Relaxed structures from a DFT study of Pt on Al's site in AlN (P63mc)

They can include metastable forms and reference structures, such as a clean host or a free molecule. Learned potentials proposed many of the starting structures, and made any amorphous part.

A periodic cell (Al149N150Pt, charge +1, net moment 2 μB), relaxed in HSE06:
300
Lattice="15.5237 0 0 -7.7618 13.4439 0 0 0 14.9044" pbc="T T T"
Al 0.013 1.801 -0.001
Al 3.104 1.796 -0.001
Al 6.195 1.801 -0.001
Al 9.263 1.844 0.02
Al 12.469 1.844 0.02
Al -1.543 4.495 0.001
Al 1.554 4.48 -0.001
Al 4.654 4.48 -0.001
Al 7.751 4.494 0.001
Al 10.866 4.491 -0.001
Al -0.007 7.155 0.002
Al 3.104 7.154 -0.001
Al 6.215 7.155 0.001
Al 1.533 9.789 0.02
Al 4.675 9.79 0.019
Al -1.561 9.854 -0.001
Al 7.769 9.854 -0.001
Al -6.194 12.55 0.001
Al -3.122 12.55 0.002
Al -0.07 12.566 0.02
Al 6.279 12.566 0.019
N 3.104 12.548 1.845
N 0.001 1.794 1.897
N 3.104 1.794 1.896
N 6.207 1.794 1.897
N 9.303 1.8 1.902
N 12.429 1.8 1.902
N -1.55 4.483 1.899
N 1.553 4.481 1.896
N 4.656 4.481 1.896
N 7.758 4.483 1.899
N 10.866 4.481 1.898
N -3.105 7.17 1.896
N -0.001 7.167 1.899
N 3.104 7.168 1.897
N 6.209 7.167 1.899
N 9.313 7.17 1.896
N 1.55 9.846 1.903
N 4.658 9.846 1.902
N -4.658 9.86 1.896
N -1.552 9.859 1.898
N 7.76 9.859 1.898
N -6.207 12.549 1.899
N -3.108 12.549 1.899
N -0.013 12.553 1.903
N 6.22 12.553 1.902
Al 1.555 0.898 2.486
Al 4.653 0.898 2.486
Al 7.752 0.902 2.497
Al 10.866 0.935 2.469
Al 13.98 0.902 2.497
Al 0.002 3.587 2.486
Al 3.104 3.585 2.484
Al 6.206 3.587 2.486
Al 9.31 3.598 2.492
Al 12.422 3.598 2.492
Al -1.554 6.275 2.487
Al 1.551 6.27 2.486
Al 4.657 6.27 2.486
Al 7.762 6.275 2.487
Al 10.866 6.277 2.483
Al -3.108 8.961 2.483
Al -0.01 8.953 2.492
Al 3.104 8.952 2.497
Al 6.218 8.953 2.492
Al 9.316 8.961 2.483
Al -1.566 11.648 2.492
Al 1.518 11.632 2.47
Al 4.69 11.632 2.469
Al 7.774 11.648 2.492
Al -4.658 11.65 2.487
N 1.551 0.896 4.382
N 4.657 0.896 4.382
N 7.761 0.896 4.388
N 10.866 0.885 4.362
N 13.97 0.896 4.388
N -0.001 3.585 4.382
N 3.104 3.585 4.381
N 6.209 3.585 4.382
N 9.315 3.583 4.386
N 12.417 3.583 4.386
N -1.553 6.274 4.383
N 1.552 6.274 4.382
N 4.656 6.274 4.382
N 7.761 6.274 4.383
N 10.866 6.274 4.38
N -3.105 8.963 4.38
N 0 8.964 4.386
N 3.104 8.963 4.388
N 6.208 8.965 4.386
N 9.313 8.963 4.38
N -4.658 11.651 4.383
N -1.551 11.651 4.386
N 1.561 11.657 4.362
N 4.647 11.657 4.362
N 7.759 11.651 4.386
Al 0.003 1.795 4.971
Al 3.104 1.794 4.968
Al 6.205 1.795 4.971
Al 9.314 1.792 4.97
Al 12.418 1.792 4.97
Al -1.551 4.482 4.97
Al 1.553 4.481 4.968
Al 4.656 4.481 4.968
Al 7.759 4.482 4.97
Al 10.866 4.485 4.971
Al -3.106 7.171 4.968
Al 0 7.168 4.97
Al 3.104 7.166 4.971
Al 6.208 7.168 4.97
Al 9.314 7.171 4.968
Al -4.658 9.858 4.968
Al -1.556 9.857 4.971
Al 1.552 9.86 4.97
Al 4.656 9.86 4.97
Al 7.764 9.857 4.971
Al -6.209 12.549 4.97
Al -3.107 12.549 4.97
Al 0 12.548 4.97
Al 3.104 12.548 4.979
Al 6.208 12.548 4.97
N -0.001 1.792 6.866
N 3.104 1.793 6.865
N 6.209 1.792 6.866
N 9.32 1.789 6.87
N 12.412 1.789 6.87
N -1.553 4.481 6.865
N 1.552 4.481 6.865
N 4.656 4.481 6.865
N 7.761 4.481 6.865
N 10.866 4.482 6.866
N -3.106 7.17 6.865
N 0 7.17 6.866
N 3.104 7.171 6.866
N 6.208 7.171 6.865
N 9.314 7.17 6.865
N -4.658 9.859 6.865
N -1.554 9.858 6.866
N 1.552 9.866 6.87
N 4.656 9.866 6.87
N 7.762 9.858 6.866
N -6.211 12.548 6.865
N -3.105 12.548 6.866
N 0.006 12.544 6.87
N 3.104 12.548 6.875
N 6.202 12.544 6.87
Al 7.759 0.897 7.449
Al 13.972 0.897 7.448
Al 9.314 3.588 7.449
Al 12.418 3.588 7.449
Al -1.554 6.274 7.45
Al 7.762 6.274 7.45
Al -0.003 8.962 7.449
Al 3.104 8.961 7.448
Al 6.212 8.962 7.449
Al -1.555 11.65 7.449
Al 7.763 11.65 7.449
Al -4.658 11.651 7.45
Al 1.553 0.897 7.451
Al 4.655 0.897 7.451
Al 10.866 0.894 7.468
Al 0 3.586 7.451
Al 3.104 3.585 7.451
Al 6.208 3.586 7.451
Al 1.552 6.273 7.451
Al 4.657 6.273 7.451
Al 10.866 6.276 7.451
Al -3.107 8.962 7.451
Al 9.315 8.962 7.451
Al 1.554 11.653 7.468
Al 4.655 11.653 7.468
N 1.552 0.897 9.348
N 4.656 0.897 9.348
N 7.759 0.898 9.346
N 13.973 0.898 9.346
N 0 3.586 9.348
N 3.104 3.585 9.348
N 6.208 3.586 9.348
N 9.314 3.587 9.346
N 12.418 3.587 9.346
N -1.554 6.275 9.346
N 1.552 6.273 9.348
N 4.657 6.273 9.348
N 7.762 6.275 9.346
N 10.866 6.274 9.349
N -3.106 8.963 9.349
N -0.002 8.962 9.346
N 3.104 8.96 9.346
N 6.211 8.962 9.346
N 9.314 8.963 9.349
N -4.658 11.65 9.346
N -1.554 11.65 9.346
N 7.763 11.65 9.346
N 10.866 0.888 9.382
N 1.559 11.656 9.382
N 4.649 11.656 9.382
Al 0.004 1.795 9.933
Al 3.104 1.794 9.933
Al 6.204 1.795 9.933
Al 9.302 1.801 9.929
Al 12.43 1.801 9.929
Al -1.551 4.484 9.931
Al 1.553 4.481 9.933
Al 4.656 4.481 9.933
Al 7.759 4.484 9.931
Al 10.866 4.484 9.933
Al -3.106 7.17 9.933
Al -0.002 7.167 9.931
Al 3.104 7.164 9.933
Al 6.21 7.167 9.931
Al 9.314 7.17 9.933
Al 1.55 9.844 9.929
Al 4.658 9.844 9.929
Al -4.658 9.859 9.933
Al -1.555 9.858 9.933
Al 7.764 9.858 9.933
Al -6.207 12.548 9.931
Al -3.109 12.548 9.931
Al -0.014 12.553 9.929
Al 6.222 12.553 9.929
Al 3.104 12.548 9.964
N 0.003 1.795 11.832
N 3.104 1.794 11.831
N 6.205 1.795 11.832
N 9.3 1.803 11.825
N 12.433 1.803 11.825
N -1.549 4.484 11.828
N 1.553 4.481 11.831
N 4.655 4.481 11.831
N 7.757 4.484 11.828
N 10.866 4.481 11.833
N -3.105 7.17 11.832
N -0.001 7.165 11.828
N 3.104 7.166 11.832
N 6.209 7.165 11.828
N 9.313 7.17 11.832
N 1.55 9.841 11.825
N 4.659 9.841 11.825
N -4.658 9.859 11.832
N -1.553 9.859 11.833
N 7.761 9.859 11.833
N -6.205 12.55 11.828
N -3.11 12.55 11.828
N -0.017 12.555 11.825
N 6.225 12.555 11.825
N 3.104 12.548 11.98
Al 1.556 0.897 12.416
Al 4.653 0.897 12.416
Al 7.752 0.902 12.415
Al 13.981 0.902 12.415
Al 10.866 0.964 12.389
Al 0.002 3.588 12.416
Al 3.104 3.585 12.417
Al 6.206 3.588 12.416
Al 9.306 3.6 12.416
Al 12.426 3.6 12.416
Al -1.554 6.274 12.415
Al 1.551 6.27 12.416
Al 4.658 6.27 12.416
Al 7.762 6.274 12.415
Al 10.866 6.277 12.418
Al -0.01 8.949 12.416
Al 6.218 8.949 12.416
Al -3.108 8.961 12.418
Al 3.104 8.951 12.415
Al 9.316 8.961 12.418
Al 1.493 11.617 12.389
Al 4.715 11.618 12.389
Al -4.658 11.651 12.415
Al -1.57 11.65 12.416
Al 7.778 11.65 12.416
N 1.555 0.896 14.316
N 4.654 0.896 14.316
N 7.755 0.9 14.317
N 13.977 0.9 14.317
N 10.866 1.101 14.29
N 0.001 3.588 14.316
N 3.104 3.585 14.316
N 6.207 3.588 14.316
N 9.302 3.611 14.315
N 12.43 3.611 14.315
N -1.555 6.275 14.314
N 1.55 6.271 14.316
N 4.658 6.271 14.316
N 7.763 6.275 14.314
N 10.866 6.277 14.316
N -0.017 8.939 14.315
N 6.225 8.939 14.315
N -3.108 8.961 14.316
N 3.104 8.956 14.317
N 9.316 8.961 14.316
N 1.374 11.549 14.29
N 4.834 11.549 14.289
N -4.658 11.649 14.314
N -1.582 11.649 14.315
N 7.79 11.649 14.315
Pt 3.104 12.548 14.724
Al -3.107 7.171 14.902
Al 9.315 7.171 14.902
Al -4.658 9.858 14.902

A periodic cell (Al149N150Pt, net moment 3 μB), relaxed in HSE06:
300
Lattice="15.5237 0 0 -7.7618 13.4439 0 0 0 14.9044" pbc="T T T"
Al 0.004 1.795 -0.001
Al 3.104 1.795 0
Al 6.204 1.795 -0.001
Al 9.29 1.821 0.008
Al 12.441 1.821 0.008
Al -1.547 4.489 0.001
Al 1.554 4.48 0
Al 4.655 4.48 0
Al 7.755 4.489 0.001
Al -3.106 7.17 -0.001
Al -0.004 7.161 0.001
Al 3.104 7.165 -0.001
Al 6.212 7.161 0.001
Al 9.314 7.17 -0.001
Al 1.539 9.825 0.008
Al 4.669 9.825 0.008
Al -4.658 9.859 -0.001
Al -6.2 12.549 0.001
Al -3.115 12.549 0.001
Pt 3.105 12.548 0.022
Al -0.036 12.554 0.008
Al 6.245 12.554 0.008
N -0.002 1.792 1.898
N 3.104 1.794 1.898
N 6.21 1.792 1.899
N 9.313 1.796 1.904
N 12.419 1.796 1.904
N -1.551 4.483 1.899
N 1.553 4.481 1.898
N 4.656 4.481 1.898
N 7.759 4.483 1.899
N 10.866 4.482 1.898
N -3.105 7.17 1.898
N -0.001 7.167 1.899
N 3.104 7.172 1.898
N 6.209 7.167 1.899
N 9.313 7.17 1.898
N -4.658 9.86 1.898
N -1.553 9.859 1.898
N 1.549 9.857 1.904
N 4.659 9.857 1.904
N 7.761 9.859 1.898
N -6.208 12.549 1.899
N -3.108 12.549 1.899
N -0.004 12.546 1.904
N 6.212 12.546 1.904
N 3.104 12.548 2.12
Al 1.552 0.897 2.484
Al 4.656 0.897 2.484
Al 7.762 0.896 2.491
Al 10.866 0.926 2.525
Al 13.97 0.896 2.491
Al 0 3.585 2.484
Al 3.104 3.585 2.484
Al 6.208 3.585 2.484
Al 9.312 3.591 2.487
Al 12.42 3.591 2.487
Al -1.553 6.274 2.485
Al 1.552 6.273 2.484
Al 4.656 6.273 2.484
Al 7.762 6.274 2.485
Al 10.866 6.275 2.483
Al -3.106 8.962 2.483
Al -0.005 8.958 2.487
Al 3.104 8.964 2.491
Al 6.213 8.958 2.487
Al 9.314 8.962 2.483
Al 1.526 11.637 2.525
Al 4.682 11.637 2.525
Al -4.658 11.651 2.485
Al -1.559 11.65 2.487
Al 7.767 11.65 2.487
N 1.552 0.897 4.382
N 4.656 0.897 4.382
N 7.761 0.896 4.388
N 10.866 0.915 4.415
N 13.971 0.896 4.388
N 0 3.586 4.382
N 3.104 3.585 4.382
N 6.208 3.586 4.382
N 9.312 3.589 4.384
N 12.42 3.589 4.384
N -1.554 6.274 4.382
N 1.552 6.273 4.382
N 4.656 6.273 4.382
N 7.762 6.274 4.382
N 10.866 6.275 4.381
N -3.106 8.962 4.381
N -0.003 8.96 4.384
N 3.104 8.963 4.388
N 6.211 8.96 4.384
N 9.314 8.962 4.381
N 1.536 11.642 4.415
N 4.672 11.642 4.416
N -4.658 11.651 4.382
N -1.557 11.651 4.384
N 7.765 11.651 4.384
Al 0.002 1.794 4.968
Al 3.104 1.793 4.968
Al 6.207 1.794 4.968
Al 9.308 1.8 4.981
Al 12.423 1.8 4.981
Al -1.551 4.483 4.969
Al 1.552 4.481 4.968
Al 4.656 4.481 4.968
Al 7.759 4.483 4.969
Al 10.866 4.484 4.969
Al -3.106 7.171 4.968
Al -0.001 7.168 4.969
Al 3.104 7.168 4.968
Al 6.21 7.168 4.969
Al 9.314 7.171 4.968
Al -4.658 9.858 4.968
Al -1.555 9.858 4.969
Al 1.548 9.851 4.981
Al 4.66 9.851 4.981
Al 7.763 9.858 4.969
Al -6.208 12.548 4.969
Al -3.108 12.548 4.969
Al -0.009 12.549 4.981
Al 3.104 12.548 4.962
Al 6.218 12.549 4.981
N 0.003 1.795 6.864
N 3.104 1.793 6.865
N 6.205 1.795 6.864
N 9.309 1.797 6.875
N 12.422 1.797 6.875
N -1.551 4.483 6.865
N 1.552 4.481 6.865
N 4.656 4.481 6.865
N 7.76 4.483 6.865
N 10.866 4.483 6.865
N -3.106 7.17 6.866
N -0.001 7.168 6.865
N 3.104 7.166 6.864
N 6.209 7.168 6.865
N 9.314 7.17 6.866
N -4.658 9.859 6.866
N -1.555 9.858 6.865
N 1.55 9.854 6.874
N 4.658 9.854 6.875
N 7.763 9.858 6.865
N -6.208 12.549 6.865
N -3.107 12.549 6.865
N -0.006 12.549 6.874
N 3.104 12.548 6.866
N 6.214 12.549 6.875
Al 10.866 0.897 7.448
Al 1.551 11.651 7.448
Al 4.657 11.651 7.448
Al 1.553 0.897 7.452
Al 4.655 0.897 7.452
Al 7.756 0.899 7.452
Al 13.976 0.899 7.452
Al 0 3.586 7.452
Al 3.104 3.585 7.452
Al 6.208 3.586 7.452
Al 9.313 3.59 7.452
Al 12.419 3.59 7.453
Al -1.553 6.274 7.452
Al 1.551 6.273 7.452
Al 4.657 6.273 7.452
Al 7.762 6.274 7.452
Al 10.866 6.275 7.453
Al -3.106 8.962 7.453
Al -0.005 8.96 7.452
Al 3.104 8.957 7.452
Al 6.213 8.96 7.453
Al 9.314 8.962 7.453
Al -1.558 11.65 7.452
Al 7.766 11.65 7.453
Al -4.658 11.651 7.452
N 1.553 0.897 9.349
N 4.655 0.897 9.349
N 7.756 0.9 9.344
N 10.866 0.899 9.348
N 13.976 0.9 9.344
N 0 3.586 9.349
N 3.104 3.585 9.35
N 6.208 3.586 9.349
N 9.313 3.591 9.347
N 12.419 3.591 9.347
N -1.554 6.274 9.349
N 1.551 6.273 9.349
N 4.657 6.273 9.349
N 7.762 6.274 9.349
N -0.006 8.96 9.347
N 3.104 8.957 9.344
N 6.214 8.96 9.347
N -1.558 11.649 9.347
N 7.766 11.649 9.347
N -4.658 11.651 9.349
N 1.55 11.65 9.348
N 4.658 11.65 9.348
N 10.866 6.275 9.35
N -3.106 8.962 9.35
N 9.314 8.962 9.35
Al 0.002 1.794 9.936
Al 3.104 1.793 9.936
Al 6.206 1.794 9.936
Al 9.308 1.797 9.922
Al 12.424 1.797 9.922
Al -1.552 4.483 9.935
Al 1.552 4.481 9.936
Al 4.656 4.481 9.936
Al 7.76 4.483 9.935
Al 10.866 4.483 9.937
Al -3.106 7.17 9.936
Al -0.001 7.169 9.935
Al 3.104 7.167 9.936
Al 6.209 7.169 9.935
Al 9.314 7.17 9.936
Al -4.658 9.859 9.936
Al -1.554 9.858 9.937
Al 1.551 9.852 9.922
Al 4.657 9.852 9.922
Al 7.762 9.858 9.937
Al -6.208 12.548 9.935
Al -3.107 12.548 9.935
Al 3.104 12.548 9.923
Al -0.008 12.551 9.922
Al 6.216 12.551 9.922
N 0.003 1.795 11.834
N 3.104 1.794 11.834
N 6.205 1.795 11.834
N 9.302 1.8 11.814
N 12.43 1.799 11.814
N -1.55 4.483 11.832
N 1.552 4.481 11.834
N 4.656 4.481 11.834
N 7.759 4.483 11.832
N 10.866 4.481 11.835
N -3.105 7.17 11.834
N -0.001 7.167 11.832
N 3.104 7.166 11.834
N 6.209 7.167 11.832
N 9.314 7.17 11.834
N 1.552 9.846 11.814
N 4.657 9.846 11.814
N -4.658 9.859 11.834
N -1.553 9.859 11.835
N 7.761 9.859 11.835
N -6.207 12.549 11.832
N -3.108 12.549 11.832
N 3.104 12.548 11.83
N -0.012 12.554 11.814
N 6.22 12.554 11.814
Al 1.553 0.897 12.419
Al 4.655 0.897 12.419
Al 7.76 0.897 12.412
Al 10.866 0.916 12.377
Al 13.972 0.897 12.412
Al 0 3.586 12.419
Al 3.104 3.585 12.419
Al 6.208 3.586 12.419
Al 9.31 3.587 12.418
Al 12.421 3.587 12.418
Al -1.553 6.274 12.419
Al 1.551 6.273 12.419
Al 4.657 6.273 12.419
Al 7.761 6.274 12.419
Al 10.866 6.274 12.421
Al -3.106 8.963 12.421
Al -0.001 8.959 12.418
Al 3.104 8.961 12.412
Al 6.209 8.959 12.418
Al 9.314 8.963 12.421
Al 1.534 11.642 12.377
Al 4.674 11.642 12.377
Al -4.658 11.652 12.419
Al -1.556 11.654 12.418
Al 7.764 11.654 12.418
N 10.866 1.077 14.249
N 1.395 11.561 14.249
N 4.813 11.561 14.248
N 1.554 0.898 14.319
N 4.654 0.898 14.319
N 7.757 0.899 14.315
N 13.975 0.899 14.316
N 0.002 3.587 14.319
N 3.104 3.585 14.318
N 6.206 3.587 14.319
N 9.302 3.606 14.317
N 12.43 3.606 14.317
N -1.554 6.275 14.317
N 1.552 6.271 14.319
N 4.657 6.271 14.319
N 7.762 6.275 14.317
N 10.866 6.276 14.318
N -0.012 8.942 14.317
N 6.221 8.942 14.317
N -3.107 8.962 14.318
N 3.104 8.958 14.316
N 9.316 8.962 14.318
N -4.658 11.651 14.317
N -1.577 11.652 14.317
N 7.785 11.652 14.317
Al 10.866 4.484 14.902
Al -1.555 9.858 14.902
Al 7.763 9.858 14.902

A periodic cell (Al149N150Pt, charge -1, net moment 2 μB), relaxed in HSE06:
300
Lattice="15.5237 0 0 -7.7618 13.4439 0 0 0 14.9044" pbc="T T T"
Al 3.099 1.787 0.001
Al 6.213 1.793 0.001
Al 9.312 1.793 0.001
Al 12.427 1.79 0.001
Al -1.575 4.529 0.008
Al 1.571 4.529 0.006
Al 7.761 4.48 0.001
Al -3.121 7.189 0.005
Al 3.119 7.189 0.005
Al 6.211 7.164 0.002
Al 9.31 7.164 0.002
Al -4.658 9.849 0.004
Al 7.761 9.847 0.001
Al -1.555 9.862 -0.001
Al 1.555 9.863 -0.001
Al 4.658 9.852 0.004
Al -6.21 12.515 0.011
Al 0 12.55 -0.001
Al 6.213 12.52 0.01
N 3.107 1.79 1.904
N 6.212 1.793 1.901
N 9.312 1.793 1.901
N 12.417 1.791 1.904
N -1.559 4.497 1.909
N 1.557 4.496 1.908
N 4.656 4.48 1.899
N 7.761 4.48 1.9
N 10.866 4.48 1.9
N -3.113 7.176 1.905
N -0.001 7.176 1.899
N 3.111 7.176 1.905
N 6.21 7.166 1.901
N 9.312 7.166 1.901
N -4.659 9.852 1.904
N -1.554 9.861 1.9
N 1.554 9.861 1.899
N 4.658 9.853 1.904
N 7.761 9.852 1.902
N -6.207 12.531 1.911
N -3.106 12.546 1.899
N 0 12.549 1.899
N 3.106 12.547 1.899
N 6.207 12.533 1.91
N 0 1.787 2.133
Al 1.559 0.883 2.498
Al 4.656 0.896 2.481
Al 7.762 0.897 2.485
Al 10.868 0.897 2.481
Al 13.965 0.884 2.498
Al -0.001 3.596 2.495
Al 3.097 3.581 2.484
Al 6.207 3.584 2.483
Al 9.315 3.584 2.483
Al 12.425 3.582 2.485
Al -1.555 6.283 2.486
Al 1.553 6.282 2.486
Al 4.656 6.271 2.485
Al 7.761 6.271 2.486
Al 10.866 6.272 2.485
Al -3.106 8.965 2.488
Al 0 8.966 2.481
Al 3.105 8.965 2.488
Al 6.209 8.959 2.486
Al 9.313 8.959 2.486
Al -4.656 11.646 2.486
Al 4.656 11.647 2.486
Al 7.761 11.65 2.491
Al -1.554 11.653 2.482
Al 1.553 11.653 2.482
N 1.573 0.882 4.407
N 4.662 0.895 4.382
N 7.761 0.896 4.383
N 10.861 0.896 4.382
N 13.95 0.883 4.407
N -0.001 3.611 4.406
N 3.105 3.585 4.386
N 6.21 3.585 4.382
N 9.312 3.585 4.382
N 12.417 3.586 4.386
N -1.555 6.283 4.386
N 1.554 6.283 4.385
N 4.658 6.274 4.383
N 7.761 6.272 4.384
N 10.865 6.274 4.384
N -3.104 8.965 4.386
N 0 8.967 4.381
N 3.103 8.965 4.385
N 6.208 8.959 4.384
N 9.314 8.959 4.385
N -4.653 11.645 4.386
N 4.652 11.646 4.385
N 7.761 11.646 4.391
N -1.551 11.652 4.382
N 1.551 11.652 4.382
Al 0 1.793 4.93
Al 3.109 1.791 4.971
Al 6.21 1.792 4.967
Al 9.313 1.792 4.967
Al 12.414 1.791 4.971
Al -1.555 4.489 4.971
Al 1.553 4.488 4.971
Al 4.656 4.48 4.966
Al 7.761 4.48 4.968
Al 10.866 4.481 4.966
Al -3.107 7.173 4.968
Al 0 7.174 4.967
Al 3.106 7.173 4.968
Al 6.209 7.168 4.969
Al 9.313 7.168 4.969
Al -4.657 9.857 4.969
Al -1.552 9.861 4.968
Al 1.551 9.861 4.968
Al 4.656 9.857 4.969
Al 7.761 9.855 4.969
Al -6.206 12.542 4.973
Al -3.104 12.548 4.967
Al 0 12.548 4.968
Al 3.104 12.548 4.966
Al 6.205 12.542 4.973
N 0 1.794 6.848
N 3.11 1.794 6.868
N 6.211 1.793 6.865
N 9.312 1.793 6.865
N 12.413 1.794 6.868
N -1.558 4.487 6.868
N 1.557 4.487 6.868
N 4.661 4.483 6.863
N 7.761 4.481 6.866
N 10.862 4.483 6.863
N -3.108 7.173 6.865
N 0 7.175 6.863
N 3.107 7.173 6.865
N 6.21 7.168 6.866
N 9.313 7.168 6.867
N -4.658 9.856 6.866
N -1.552 9.86 6.867
N 1.552 9.86 6.867
N 4.657 9.857 6.866
N 7.761 9.852 6.864
N -6.208 12.541 6.869
N -3.103 12.547 6.864
N 0 12.548 6.867
N 3.102 12.547 6.864
N 6.208 12.541 6.869
Al 1.549 0.898 7.438
Al 13.974 0.898 7.438
Al -0.001 3.584 7.437
Al 3.107 3.586 7.447
Al 12.415 3.586 7.446
Al -1.553 6.279 7.449
Al 1.552 6.279 7.449
Al 7.761 11.646 7.447
Al 4.658 0.895 7.452
Al 7.761 0.896 7.453
Al 10.865 0.895 7.452
Al 6.209 3.584 7.452
Al 9.313 3.585 7.452
Al 4.657 6.273 7.452
Al 7.761 6.273 7.453
Al 10.866 6.274 7.452
Al -3.105 8.964 7.453
Al 0 8.964 7.455
Al 3.104 8.964 7.453
Al 6.209 8.961 7.452
Al 9.314 8.961 7.452
Al -4.655 11.65 7.451
Al -1.553 11.652 7.454
Al 1.552 11.652 7.454
Al 4.655 11.65 7.451
N 1.551 0.896 9.338
N 4.659 0.894 9.346
N 10.863 0.894 9.346
N 13.972 0.897 9.338
N -0.001 3.589 9.337
N 3.11 3.587 9.337
N 6.21 3.584 9.349
N 9.313 3.584 9.349
N 12.412 3.587 9.337
N -1.553 6.283 9.341
N 1.552 6.283 9.342
N 4.657 6.274 9.348
N 10.866 6.274 9.348
N -3.105 8.965 9.349
N 3.104 8.965 9.349
N 6.208 8.96 9.349
N 9.314 8.96 9.349
N -4.653 11.649 9.344
N 4.653 11.649 9.344
N 7.761 11.644 9.337
N 7.761 0.896 9.35
N 7.761 6.272 9.35
N 0 8.965 9.352
N -1.553 11.652 9.352
N 1.552 11.653 9.352
Al 0 1.796 9.93
Al 3.104 1.794 9.926
Al 6.208 1.791 9.938
Al 9.315 1.792 9.938
Al 12.419 1.794 9.926
Al -1.559 4.486 9.917
Al 1.557 4.486 9.918
Al 4.656 4.481 9.936
Al 7.761 4.48 9.937
Al 10.866 4.481 9.936
Al -3.105 7.172 9.936
Al -0.001 7.17 9.939
Al 3.104 7.172 9.936
Al 6.208 7.169 9.937
Al 9.314 7.169 9.937
Al -4.658 9.86 9.937
Al -1.554 9.86 9.939
Al 1.553 9.86 9.939
Al 4.657 9.86 9.937
Al 7.761 9.857 9.936
Al -6.212 12.544 9.922
Al -3.108 12.548 9.94
Al 0 12.548 9.94
Al 3.107 12.548 9.94
Al 6.211 12.544 9.922
N 0.001 1.803 11.83
N 3.109 1.798 11.814
N 6.21 1.792 11.833
N 9.314 1.792 11.833
N 12.414 1.799 11.814
N -1.573 4.496 11.799
N 1.571 4.496 11.8
N 4.66 4.482 11.833
N 7.761 4.48 11.834
N 10.862 4.483 11.832
N -3.11 7.175 11.83
N -0.001 7.171 11.837
N 3.109 7.175 11.83
N 6.21 7.167 11.834
N 9.312 7.167 11.834
N -4.66 9.856 11.831
N -1.554 9.861 11.836
N 1.553 9.861 11.836
N 4.659 9.857 11.831
N 7.761 9.85 11.831
N -6.214 12.531 11.806
N -3.109 12.548 11.837
N 0 12.548 11.836
N 3.108 12.549 11.837
N 6.213 12.533 11.807
Al 1.559 0.882 12.411
Al 4.65 0.9 12.426
Al 7.762 0.898 12.423
Al 10.873 0.901 12.426
Al 13.965 0.884 12.41
Al -0.002 3.628 12.391
Al 3.099 3.585 12.414
Al 6.208 3.584 12.421
Al 9.315 3.584 12.421
Al 12.423 3.586 12.414
Al -1.558 6.275 12.428
Al 1.556 6.275 12.427
Al 4.655 6.273 12.421
Al 7.761 6.272 12.42
Al 10.867 6.274 12.421
Al -3.108 8.964 12.422
Al -0.001 8.964 12.425
Al 3.107 8.965 12.422
Al 6.209 8.96 12.421
Al 9.314 8.96 12.421
Al 7.762 11.649 12.416
Al -4.666 11.651 12.427
Al -1.556 11.654 12.425
Al 1.555 11.654 12.425
Al 4.666 11.652 12.426
N -0.005 3.937 14.214
N 1.715 0.755 14.254
N 13.816 0.765 14.254
N 4.676 0.9 14.321
N 7.762 0.898 14.32
N 10.85 0.902 14.321
N 3.106 3.591 14.313
N 6.211 3.586 14.319
N 9.31 3.586 14.319
N 12.414 3.592 14.313
N -1.586 6.328 14.321
N 1.584 6.327 14.321
N 4.662 6.274 14.32
N 7.761 6.27 14.319
N 10.86 6.275 14.32
N -3.109 8.97 14.319
N 0 8.973 14.321
N 3.109 8.971 14.319
N 6.209 8.952 14.32
N 9.313 8.951 14.32
N -4.647 11.617 14.322
N 4.649 11.621 14.322
N 7.762 11.624 14.314
N -1.552 11.655 14.321
N 1.553 11.655 14.321
Pt 0.007 1.932 14.874
Al 4.655 4.479 14.903
Al 10.866 4.479 14.903
Al -0.001 7.172 14.898
Al -3.115 12.549 14.9
Al 3.115 12.55 14.9
